Relaxed structures: Al0.5Ga0.5N/In0.25Al0.625Ga0.125N on GaN(10−10)

Each layer is strained to the substrate's lattice, and an alloy is one quasirandom cell.

A superlattice of the two layers (Al36Ga20In8N64), relaxed in r2SCAN:
128
Lattice="10.362 0 0 0 6.364 0 0 0 21.9983" pbc="T T T"
N 0.679 1.59 0.949
Al 3.837 1.574 0.922
N 5.775 1.633 0.866
Ga 9.069 1.598 0.859
N 0.721 4.773 0.949
Ga 3.809 4.789 0.947
Ga 9.114 4.761 0.878
N 5.766 4.735 1.033
N 8.397 6.361 1.745
Al 1.297 0.006 1.812
Ga 6.427 0.021 1.81
N 3.195 3.135 1.82
Al 1.285 3.176 1.812
Al 6.431 3.163 1.814
N 8.362 3.181 1.795
N 3.206 0.047 1.855
N 5.753 0.009 3.626
N 0.612 3.223 3.582
Al 3.851 3.183 3.604
N 5.765 3.168 3.58
Al 9.053 3.186 3.576
N 0.674 6.323 3.59
Al 3.842 6.362 3.627
Ga 9.064 6.357 3.583
Ga 1.283 1.597 4.477
N 3.258 1.597 4.464
Ga 6.455 1.594 4.507
N 8.435 1.624 4.459
N 8.412 4.736 4.462
Al 1.289 4.765 4.483
N 3.223 4.765 4.493
Ga 6.435 4.767 4.497
N 0.681 1.589 6.325
Ga 3.863 1.586 6.32
N 5.834 1.554 6.345
Ga 9.059 1.584 6.314
N 0.695 4.774 6.283
Al 3.842 4.776 6.305
N 5.765 4.81 6.334
Ga 9.067 4.778 6.306
Al 1.296 3.186 7.155
N 3.214 3.219 7.204
Ga 6.441 3.189 7.211
N 8.405 3.186 7.208
N 3.198 6.324 7.216
Al 1.285 6.359 7.167
Al 6.442 6.355 7.213
N 8.366 6.357 7.243
N 0.623 0.036 8.926
N 0.689 3.147 8.923
N 5.76 0.005 8.976
Al 9.06 0.003 9.018
Al 3.837 3.18 8.997
N 5.749 3.176 9.029
Ga 9.079 3.178 9.035
Al 3.845 6.363 9.006
Al 1.277 1.588 9.822
Ga 1.284 4.777 9.823
N 3.229 1.598 9.889
Ga 6.46 1.584 9.903
N 8.415 1.552 9.925
N 3.285 4.764 9.896
Ga 6.462 4.78 9.882
N 8.424 4.81 9.919
N 0.487 1.608 11.504
N 0.467 4.755 11.552
Al 3.975 1.602 11.666
Al 8.99 1.595 11.736
Al 3.988 4.764 11.669
N 5.897 4.778 11.743
Al 8.978 4.769 11.736
N 5.889 1.589 11.786
N 3.389 -0.001 12.431
In 1.263 0.005 12.597
In 1.31 3.177 12.623
N 3.446 3.184 12.596
Al 6.479 3.204 12.642
Al 6.533 6.347 12.621
N 8.46 0.001 12.686
N 8.417 3.181 12.695
N 5.811 3.297 14.406
N 5.975 6.257 14.389
Ga 3.868 3.203 14.534
Al 9.095 3.189 14.525
In 3.867 6.35 14.489
Al 9.096 6.351 14.529
N 0.625 3.189 14.629
N 0.654 6.357 14.636
In 6.53 1.612 15.426
N 8.635 1.591 15.442
Ga 6.542 4.764 15.43
N 8.493 4.763 15.442
Al 1.233 1.607 15.48
Al 1.237 4.758 15.485
N 3.171 1.68 15.556
N 3.148 4.688 15.575
N 0.531 1.578 17.192
N 0.487 4.785 17.177
Al 3.951 1.603 17.302
Al 9.045 1.582 17.3
Al 3.978 4.764 17.285
N 5.907 4.773 17.32
Al 8.997 4.777 17.293
N 5.847 1.597 17.422
N 3.4 3.191 18.1
Al 6.479 0.014 18.242
N 8.42 0.003 18.25
Al 6.533 3.173 18.219
N 8.462 3.175 18.233
N 3.451 6.359 18.195
In 1.283 3.191 18.264
In 1.32 6.352 18.279
N 5.825 0.095 20.012
N 5.998 3.101 19.992
Ga 3.881 0.02 20.126
Al 9.09 0.009 20.084
In 3.895 3.164 20.143
Al 9.088 3.165 20.086
N 0.608 0.013 20.288
N 0.636 3.168 20.306
Ga 6.525 1.586 21.024
N 8.489 1.582 20.977
N 8.647 4.771 20.975
Al 1.247 1.571 21.144
Al 1.227 4.791 21.128
In 6.537 4.797 21.075
N 3.137 4.88 21.11
N 3.14 1.485 21.169
